Relaxed point defects in SnHfO3 (R-3)

Each is one defect in a periodic cell, named by the atoms that it adds and removes. Nearby atoms may have rearranged, and its site needn't be the most stable one. Unless it was free, the lattice is the bulk crystal's, which may come from another functional.

N in place of one O atom (Hf28NO83Sn28, charge -1), relaxed in r2SCAN+rVV10:
140
Lattice="10.7524 9.3118 0 -2.6881 13.9677 0 2.6881 7.7599 13.5909" pbc="T T T"
Hf 8.084 7.757 0.002
Hf 8.08 10.868 0.025
Hf 5.363 15.517 0.016
Hf 8.07 20.168 0.018
Hf -0.024 12.452 0.1
Hf -0.024 15.475 0.119
O 1.76 3.112 1.098
O 4.554 4.661 1.09
O 1.763 6.274 1.082
O -0.937 7.698 1.084
O 4.448 7.705 1.082
O 1.87 9.293 1.089
O 7.224 9.307 1.087
O -0.92 10.849 1.097
O 4.459 10.904 1.078
O 9.814 10.965 1.107
O 1.796 12.337 1.118
O 7.126 12.367 1.095
O 4.536 13.956 1.093
O 9.914 13.979 1.086
O 1.799 15.599 1.123
O 7.136 15.566 1.09
O 4.449 17.029 1.081
O 7.218 18.597 1.088
O 4.449 20.232 1.094
O 7.121 21.63 1.105
N -0.832 13.958 1.204
Sn 2.7 4.682 2.189
Sn 0.016 9.278 2.19
Sn 5.371 9.31 2.181
Sn 2.675 13.964 2.205
Sn 8.071 13.965 2.186
Sn 5.37 18.62 2.185
Sn 8.107 23.275 2.233
Sn 2.687 10.862 4.591
Sn 8.069 10.862 4.582
Sn -0.001 15.525 4.586
Sn 5.376 15.521 4.592
Sn 10.753 15.517 4.595
Sn 2.688 20.176 4.595
Sn 8.063 20.182 4.586
O 0.924 4.599 5.706
O 3.522 6.216 5.708
O 0.931 7.807 5.706
O 6.307 7.81 5.707
O 3.608 9.253 5.704
O 0.834 10.87 5.703
O 6.206 10.869 5.707
O 3.619 12.466 5.702
O 9 12.467 5.705
O 0.921 13.91 5.7
O 6.297 13.911 5.703
O 3.523 15.529 5.703
O 8.898 15.525 5.704
O 0.937 17.129 5.709
O 6.308 17.122 5.703
O 3.611 18.568 5.703
O 8.986 18.565 5.703
O 6.21 20.186 5.703
O 8.994 21.776 5.707
O 6.291 23.229 5.714
O 8.9 24.84 5.71
Hf 2.687 7.76 6.813
Hf 5.375 9.313 6.782
Hf -0.001 12.417 6.808
Hf 5.375 12.414 6.808
Hf 10.753 12.416 6.813
Hf 2.687 13.969 6.777
Hf 8.064 13.966 6.78
Hf 2.689 17.074 6.811
Hf 8.064 17.071 6.809
Hf 0.002 18.624 6.784
Hf 5.377 18.626 6.78
Hf 10.75 18.624 6.779
Hf 5.375 21.73 6.812
Hf 8.062 23.281 6.779
O 1.853 6.203 7.89
O 4.453 7.817 7.891
O 1.754 9.262 7.888
O 4.538 10.858 7.887
O 1.765 12.475 7.886
O 7.142 12.472 7.887
O 4.442 13.918 7.884
O 9.819 13.919 7.889
O 1.854 15.513 7.885
O 7.23 15.512 7.886
O 4.458 17.129 7.887
O 9.83 17.129 7.888
O 1.758 18.576 7.89
O 7.133 18.574 7.886
O 4.543 20.168 7.888
O 9.918 20.169 7.886
O 7.142 21.786 7.89
O 4.44 23.228 7.892
O 9.819 23.229 7.886
O 7.232 24.826 7.89
O 9.832 26.443 7.892
Sn 2.685 10.865 8.999
Sn 8.064 10.863 8.999
Sn 0.001 15.519 8.998
Sn 5.375 15.517 8.998
Sn 10.752 15.521 9
Sn 2.69 20.177 9.003
Sn 8.064 20.178 8.998
Sn 2.732 7.754 11.439
Sn 5.382 12.381 11.406
Sn 2.686 17.104 11.408
Sn 8.081 17.075 11.399
Sn 5.332 21.726 11.419
Sn 10.745 21.719 11.398
Sn 8.071 26.38 11.397
O 3.631 9.385 12.51
O 6.302 10.814 12.504
O 3.514 12.429 12.483
O 6.312 14.012 12.49
O 3.611 15.472 12.49
O 8.999 15.465 12.493
O 0.818 17.059 12.487
O 6.225 17.071 12.487
O 11.609 17.078 12.521
O 3.621 18.663 12.506
O 9.006 18.679 12.493
O 0.936 20.087 12.509
O 6.299 20.117 12.49
O 11.673 20.128 12.497
O 8.895 21.729 12.502
O 6.302 23.326 12.497
O 11.678 23.324 12.489
O 8.983 24.761 12.488
O 6.221 26.389 12.491
O 8.994 27.976 12.497
O 3.533 21.729 12.554
Hf 2.695 10.864 13.585
Hf 2.69 13.969 13.583
Hf 8.073 13.968 13.589
Hf 5.381 15.518 13.561
Hf 5.357 18.622 13.58
Hf 8.058 20.167 13.578
Hf 5.355 24.828 13.564
Hf 10.746 24.823 13.573
